Relaxed structures from a DFT study of interstitial N in HfZrO4 (Pc); polar orthorhombic phase, Hf and Zr in alternate (001) planes

They can include metastable forms, forms that only their symmetry keeps from distorting, and reference structures, such as a clean host or a free molecule. Many lattices were held, and may come from another functional. Learned potentials proposed many of the starting structures, and made any amorphous part.

A supercell with the defect (24 Hf, 1 N, 96 O and 24 Zr atoms, charge +2, net moment 1 μB), relaxed in HSE06:
145
Lattice="-5.2731 -10.1022 5.0861 -5.25 5.0511 -10.1482 5.2808 -5.0511 -10.1641" pbc="T T T"
Zr -0.158 -1.193 -17.754
O -1.409 -4.868 -16.477
O -1.392 0.204 -16.498
O -0.707 -2.196 -15.964
Hf 0.173 -3.888 -15.251
Hf -4.99 -9.082 -15.191
Hf -2.448 -6.23 -15.214
Hf -2.419 -1.153 -15.226
O -3.818 -5.221 -13.954
O -1.182 -4.871 -13.955
O -3.801 -0.186 -13.973
O -1.17 0.17 -13.968
O -4.576 -7.922 -13.452
O -1.926 -7.221 -13.413
O 0.792 -2.892 -13.419
O -4.514 -2.842 -13.426
O -1.867 -2.186 -13.427
Zr 2.567 -3.999 -12.977
Zr -2.782 -8.906 -12.673
Zr -0.14 -6.231 -12.681
Zr -2.767 -3.854 -12.679
Zr -0.117 -1.203 -12.69
Zr -2.757 1.169 -12.682
Zr -5.383 -6.245 -12.6
O 1.272 -5.048 -11.462
O 3.919 -4.924 -11.498
O -4.034 -10.288 -11.405
O -1.401 -9.889 -11.408
O -4.023 -5.208 -11.382
O -1.408 -4.876 -11.391
O -4.015 -0.186 -11.415
O -1.367 0.161 -11.414
N 2.908 -2.812 -11.2
O -3.354 -7.898 -10.887
O -0.705 -7.211 -10.859
O -3.322 -2.846 -10.861
O -5.989 -2.189 -10.876
O -0.614 -2.226 -10.865
O -3.328 2.171 -10.861
O -5.94 -7.224 -10.787
Hf -2.442 -11.286 -10.172
Hf 0.191 -8.892 -10.169
Hf 2.828 -6.207 -10.178
O 2.109 -2.86 -10.164
Hf -5.071 -8.934 -10.123
Hf -2.466 -6.235 -10.137
Hf -5.079 -3.857 -10.13
Hf 0.093 -3.945 -10.083
Hf -2.427 -1.173 -10.137
Hf -5.06 1.176 -10.144
O -3.806 -10.299 -8.857
O -1.189 -9.914 -8.903
O 1.403 -5.26 -8.908
O -3.84 -5.242 -8.877
O -6.464 -4.857 -8.867
O -1.228 -4.9 -8.871
O 4.04 -4.843 -8.914
O -3.821 -0.186 -8.901
O -6.463 0.189 -8.876
O -1.19 0.174 -8.888
O -1.824 -12.332 -8.472
O 3.33 -7.217 -8.371
O -4.541 -7.947 -8.31
O 0.703 -7.947 -8.336
O -7.192 -7.228 -8.322
O -1.927 -7.25 -8.341
O -4.568 -2.875 -8.336
O 0.639 -2.911 -8.253
O -7.207 -2.167 -8.345
O -1.933 -2.189 -8.346
O -4.568 2.178 -8.329
Zr -0.109 -11.222 -7.718
Zr -2.775 -8.919 -7.586
Zr 2.494 -8.9 -7.615
Zr -0.146 -6.256 -7.589
Zr -5.422 -6.234 -7.618
Zr -8.042 -3.863 -7.602
Zr -2.803 -3.881 -7.601
Zr 2.461 -3.823 -7.622
Zr -5.431 -1.193 -7.6
Zr -0.172 -1.184 -7.565
Zr -2.793 1.181 -7.616
O -4.068 -0.182 -6.358
O -1.436 0.162 -6.351
O 1.214 -10.31 -6.34
O -1.342 -9.959 -6.314
O -9.251 -5.291 -6.317
O -4.043 -5.263 -6.325
O 1.244 -5.232 -6.349
O -6.67 -4.865 -6.321
O -1.41 -4.879 -6.334
O -4 -10.33 -6.249
O -1.109 -12.496 -5.757
O 1.93 -7.898 -5.808
O -5.976 -7.246 -5.788
O -0.716 -7.249 -5.782
O -3.391 -2.879 -5.813
O 1.919 -2.852 -5.785
O -8.758 -2.819 -5.789
O -6.044 -2.222 -5.797
O -0.734 -2.219 -5.789
O -3.351 2.166 -5.77
O -3.317 -7.959 -5.744
Hf 0.241 -8.89 -5.072
Hf -7.69 -6.258 -5.068
Hf -2.456 -6.22 -5.06
Hf -5.106 -3.891 -5.065
Hf 0.195 -3.894 -5.085
Hf -2.46 -1.24 -5.128
Hf -5.104 -8.898 -5.038
Hf -2.459 -10.927 -4.83
O -3.876 -0.274 -3.888
O -1.184 0.115 -3.886
O -1.174 -9.808 -3.758
O -9.118 -5.252 -3.8
O -3.836 -5.211 -3.814
O -6.493 -4.864 -3.803
O -1.194 -4.866 -3.823
O -3.872 -10.174 -3.689
O -4.567 -7.868 -3.255
O -7.204 -7.229 -3.265
O -4.589 -2.877 -3.259
O 0.708 -2.906 -3.271
O -1.939 -2.176 -3.281
O -1.939 -7.182 -3.234
O -1.944 -12.112 -3.076
Zr -5.432 -6.204 -2.523
Zr -0.143 -6.213 -2.537
Zr -2.792 -3.858 -2.542
Zr -0.129 -1.233 -2.546
Zr -2.791 -8.804 -2.404
O -1.398 -4.837 -1.258
O -4.068 -10.255 -1.202
O -1.411 -9.894 -1.215
O -4.037 -5.203 -1.247
O -5.992 -7.24 -0.754
O -3.376 -7.865 -0.662
O -3.385 -2.795 -0.744
O -0.714 -2.194 -0.704
Hf -2.461 -11.272 0.021
Hf -5.103 -8.9 0.02
Hf -2.429 -6.182 0.009
O -3.837 -10.271 1.293
O -3.852 -5.229 1.263
O -4.584 -7.924 1.836
